Crystal record: Ag2Cu3Se4 (P-43m)

The formula and the starting structure were drawn at random, so another structure may well be more stable.

Structure relaxed by PBEsol in the program VASP. Relaxed separately: the machine-learned potential SevenNet-l3i5.

Computing times, on virtual CPUs of a shared server
Method | k-points | One run
PBEsol (VASP) | 6×6×6 | 2.5 min on 1 CPU
r2SCAN (VASP) | 6×6×6 | 7.9 min on 2 CPUs
SevenNet-l3i5 | n/a | under 1 s on 1 CPU
One run is the wall time to compute the 9-atom cell from scratch, at fixed geometry with those k-points, plus any analysis of its bands, orbitals and charges, which differs between methods.

The density of states is a broadened average over interpolated bands, and can be 20% or more from the value at the Fermi level itself.

The crystal is cubic, P-43m (No. 215), with a = 5.741 Å. Its sites are Cu 3d (0, 0, 1/2); Se 4e (0.251, 0.251, 0.251); Ag 1a (0, 0, 0), 1b (1/2, 1/2, 1/2).

Formation energy (eV/atom): PBEsol gives 0.029, SevenNet-l3i5 gives 0.012
Volume per atom (Å³): PBEsol gives 21.02, SevenNet-l3i5 gives 22.14
Density of states at E_F (states/eV per atom): PBEsol gives 0.73

It has no band gap in PBEsol, and the states at the Fermi level are mainly Se p and Cu d. With 7×7×7 k-points in place of 6×6×6, PBEsol gives a density of states at E_F of 0.64 states/eV per atom.

At 0 K, SevenNet-l3i5 finds it unstable, with imaginary vibration at the zone centre (down to 41i cm⁻¹). In PBEsol it is unstable against its elements.